Relaxed structures: P-6m2 MoP(0001) on P-6m2 InSe(0001)

12 cells of MoP(0001) on 7 of InSe(0001), with [10-10] along [5-4-10]; the film is strained by −4.8% and −4.8% in the plane and +2.9% along its normal. The learned potential PET-MAD placed the film on the substrate, for up to three pairs of terminations. DFT then relaxed up to 6 Å on each side of the interface, with the rest of the substrate held and the rest of the film rigid, and the same atoms of each slab alone.

The interface (56 In, 48 Mo, 48 P and 56 Se atoms), relaxed in r2SCAN+rVV10:
208
Lattice="-2.013 10.4598 0 -8.0519 -6.9732 0 0 0 57.6" pbc="T T F"
Se -8.047 -6.966 6.617
Se -6.034 -3.48 6.617
Se -8.047 0.007 6.617
Se -4.021 0.007 6.617
Se -6.034 3.493 6.617
Se -2.008 3.493 6.617
Se -4.021 6.98 6.617
In -8.047 -4.643 7.889
In -6.034 -1.156 7.889
In -2.008 -1.156 7.889
In -8.047 2.331 7.889
In -4.021 2.331 7.889
In -6.034 5.817 7.889
In -2.008 5.817 7.889
In -8.052 -4.649 10.678
In -6.039 -1.162 10.678
In -2.013 -1.162 10.678
In -8.052 2.324 10.678
In -4.026 2.324 10.678
In -6.039 5.811 10.678
In -2.013 5.811 10.678
Se -6.039 -3.487 11.946
Se -8.052 0 11.946
Se -4.026 0 11.946
Se 0 0 11.946
Se -6.039 3.487 11.946
Se -2.013 3.487 11.946
Se -4.026 6.973 11.946
Se -8.052 -2.324 15.068
Se -4.026 -2.324 15.068
Se -6.039 1.162 15.068
Se -2.013 1.162 15.068
Se -8.052 4.649 15.068
Se -4.026 4.649 15.068
Se -2.013 8.135 15.068
In -6.039 -3.487 16.336
In -8.052 0 16.336
In -4.026 0 16.336
In 0 0 16.336
In -6.039 3.487 16.336
In -2.013 3.487 16.336
In -4.026 6.973 16.336
In -6.039 -3.487 19.124
In -8.052 0 19.124
In -4.026 0 19.124
In 0 0 19.124
In -6.039 3.487 19.124
In -2.013 3.487 19.124
In -4.026 6.973 19.124
Se -8.052 -2.324 20.392
Se -4.026 -2.324 20.392
Se -6.039 1.162 20.392
Se -2.013 1.162 20.392
Se -8.052 4.649 20.392
Se -4.026 4.649 20.392
Se -2.013 8.135 20.392
Se -6.039 -3.487 23.513
Se -8.052 0 23.513
Se -4.026 0 23.513
Se 0 0 23.513
Se -6.039 3.487 23.513
Se -2.013 3.487 23.513
Se -4.026 6.973 23.513
In -8.052 -4.649 24.781
In -6.039 -1.162 24.781
In -2.013 -1.162 24.781
In -8.052 2.324 24.781
In -4.026 2.324 24.781
In -6.039 5.811 24.781
In -2.013 5.811 24.781
In -8.052 -4.649 27.569
In -6.039 -1.162 27.569
In -2.013 -1.162 27.569
In -8.052 2.324 27.569
In -4.026 2.324 27.569
In -6.039 5.811 27.569
In -2.013 5.811 27.569
Se -6.039 -3.487 28.837
Se -8.052 0 28.837
Se -4.026 0 28.837
Se 0 0 28.837
Se -6.039 3.487 28.837
Se -2.013 3.487 28.837
Se -4.026 6.973 28.837
Se -8.052 -2.324 31.958
Se -4.026 -2.324 31.958
Se -6.039 1.162 31.958
Se -2.013 1.162 31.958
Se -8.052 4.649 31.958
Se -4.026 4.649 31.958
Se -2.013 8.135 31.958
In -6.058 -3.494 33.242
In -8.07 -0.013 33.27
In -4.006 -0.005 33.253
In -10.06 3.474 33.277
In -5.985 3.5 33.291
In -2.019 3.475 33.309
In -4.041 6.947 33.297
In -6.038 0.467 35.341
In -2.117 5.771 35.348
In -4.282 -2.478 35.439
In -7.929 4.168 35.418
In -8.084 -3.97 35.719
In -3.407 9.093 35.673
In -6.006 2.566 37.3
Se -6.899 -2.047 37.626
Se -3.998 0.041 37.723
Se -0.736 0.834 37.675
Se -2.861 3.298 37.74
Se -6.703 5.894 37.653
Se -3.52 6.702 37.698
Se -8.877 1.762 37.752
Mo -6.218 -3.796 39.51
Mo -2.248 -0.403 39.524
Mo -4.278 1.937 39.506
Mo -5.259 7.058 39.544
Mo -5.358 -0.96 39.564
Mo -1.209 2.513 39.55
Mo -9.328 3.644 39.561
Mo -6.33 4.321 39.587
Mo -3.244 4.921 39.587
Mo -2.244 7.677 39.603
Mo -8.22 -1.548 39.676
Mo -7.343 1.352 39.679
P -7.952 -3.302 41.142
P -4.93 -2.698 41.1
P -3.911 0.199 41.108
P -0.934 0.762 41.127
P -5.931 2.528 41.123
P -2.925 3.078 41.123
P -7.986 4.85 41.112
P -4.956 5.405 41.131
P -3.94 8.333 41.105
P -6.956 -0.373 41.193
P -8.963 1.95 41.216
P -1.897 5.989 41.169
Mo -6.28 -3.874 42.821
Mo -5.269 -0.969 42.82
Mo -2.259 -0.397 42.819
Mo -4.268 1.939 42.818
Mo -1.241 2.516 42.821
Mo -9.298 3.696 42.834
Mo -6.293 4.259 42.824
Mo -3.268 4.84 42.824
Mo -5.28 7.17 42.812
Mo -2.267 7.749 42.839
Mo -8.298 -1.558 42.859
Mo -7.268 1.367 42.86
P -7.955 -3.3 44.465
P -4.935 -2.712 44.455
P -6.946 -0.387 44.468
P -3.93 0.197 44.457
P -0.92 0.772 44.458
P -8.965 1.939 44.467
P -5.934 2.526 44.471
P -2.923 3.098 44.451
P -7.956 4.844 44.467
P -4.939 5.425 44.456
P -1.921 6.003 44.462
P -3.938 8.329 44.462
Mo -6.282 -3.873 46.102
Mo -8.295 -1.549 46.102
Mo -5.275 -0.968 46.102
Mo -2.256 -0.387 46.102
Mo -7.288 1.356 46.102
Mo -4.269 1.937 46.102
Mo -1.249 2.519 46.102
Mo -9.301 3.681 46.102
Mo -6.282 4.262 46.102
Mo -3.262 4.843 46.102
Mo -5.275 7.167 46.102
Mo -2.256 7.748 46.102
P -7.959 -3.292 47.756
P -4.94 -2.711 47.756
P -6.953 -0.387 47.756
P -3.933 0.195 47.756
P -0.914 0.776 47.756
P -8.966 1.938 47.756
P -5.946 2.519 47.756
P -2.927 3.1 47.756
P -7.959 4.843 47.756
P -4.94 5.424 47.756
P -1.92 6.005 47.756
P -3.933 8.33 47.756
Mo -6.279 -3.872 49.365
Mo -8.292 -1.548 49.365
Mo -5.272 -0.967 49.365
Mo -2.253 -0.386 49.365
Mo -7.285 1.358 49.365
Mo -4.266 1.939 49.365
Mo -1.246 2.52 49.365
Mo -9.298 3.682 49.365
Mo -6.279 4.263 49.365
Mo -3.259 4.844 49.365
Mo -5.272 7.168 49.365
Mo -2.253 7.75 49.365
P -7.958 -3.291 51.044
P -4.939 -2.71 51.044
P -6.952 -0.385 51.044
P -3.932 0.196 51.044
P -0.913 0.777 51.044
P -8.965 1.939 51.044
P -5.945 2.52 51.044
P -2.926 3.101 51.044
P -7.958 4.845 51.044
P -4.939 5.426 51.044
P -1.919 6.007 51.044
P -3.932 8.331 51.044

The strained slab of P-6m2 MoP(0001) alone (48 Mo and 48 P atoms), relaxed in r2SCAN+rVV10:
96
Lattice="-2.013 10.4598 0 -8.0519 -6.9732 0 0 0 25.6" pbc="T T F"
Mo -6.263 -3.873 7.074
Mo -8.275 -1.549 7.074
Mo -5.256 -0.968 7.074
Mo -2.236 -0.387 7.074
Mo -7.269 1.357 7.074
Mo -4.25 1.938 7.074
Mo -1.23 2.519 7.074
Mo -9.282 3.681 7.074
Mo -6.263 4.262 7.074
Mo -3.243 4.843 7.074
Mo -5.256 7.168 7.074
Mo -2.236 7.749 7.074
P -7.943 -3.291 8.543
P -4.923 -2.71 8.543
P -6.936 -0.386 8.543
P -3.917 0.195 8.543
P -0.897 0.776 8.543
P -8.949 1.939 8.543
P -5.93 2.52 8.543
P -2.91 3.101 8.543
P -7.943 4.844 8.543
P -4.923 5.425 8.543
P -1.904 6.006 8.543
P -3.917 8.331 8.543
Mo -6.263 -3.873 10.257
Mo -8.276 -1.549 10.257
Mo -5.257 -0.968 10.257
Mo -2.237 -0.386 10.257
Mo -7.27 1.357 10.257
Mo -4.25 1.938 10.257
Mo -1.231 2.519 10.257
Mo -9.283 3.681 10.257
Mo -6.263 4.262 10.257
Mo -3.244 4.843 10.257
Mo -5.257 7.168 10.257
Mo -2.237 7.749 10.257
P -7.94 -3.292 11.888
P -4.92 -2.711 11.888
P -6.933 -0.387 11.888
P -3.914 0.194 11.888
P -0.894 0.775 11.888
P -8.946 1.938 11.888
P -5.927 2.519 11.888
P -2.907 3.1 11.888
P -7.94 4.843 11.888
P -4.92 5.424 11.888
P -1.901 6.005 11.888
P -3.914 8.33 11.888
Mo -6.264 -3.873 13.537
Mo -8.277 -1.548 13.537
Mo -5.258 -0.967 13.537
Mo -2.238 -0.386 13.537
Mo -7.27 1.357 13.537
Mo -4.251 1.938 13.537
Mo -1.232 2.519 13.537
Mo -9.284 3.682 13.537
Mo -6.264 4.263 13.537
Mo -3.244 4.844 13.537
Mo -5.258 7.168 13.537
Mo -2.238 7.749 13.537
P -7.941 -3.291 15.191
P -4.922 -2.71 15.191
P -6.935 -0.386 15.191
P -3.915 0.195 15.191
P -0.896 0.776 15.191
P -8.948 1.939 15.191
P -5.928 2.52 15.191
P -2.909 3.101 15.191
P -7.941 4.844 15.191
P -4.922 5.425 15.191
P -1.902 6.006 15.191
P -3.915 8.331 15.191
Mo -6.261 -3.872 16.8
Mo -8.274 -1.547 16.8
Mo -5.254 -0.966 16.8
Mo -2.235 -0.385 16.8
Mo -7.267 1.358 16.8
Mo -4.248 1.939 16.8
Mo -1.228 2.52 16.8
Mo -9.28 3.683 16.8
Mo -6.261 4.264 16.8
Mo -3.241 4.845 16.8
Mo -5.254 7.169 16.8
Mo -2.235 7.75 16.8
P -7.941 -3.29 18.479
P -4.921 -2.709 18.479
P -6.934 -0.385 18.479
P -3.915 0.197 18.479
P -0.895 0.778 18.479
P -8.947 1.94 18.479
P -5.928 2.521 18.479
P -2.908 3.102 18.479
P -7.941 4.845 18.479
P -4.921 5.426 18.479
P -1.902 6.007 18.479
P -3.915 8.332 18.479
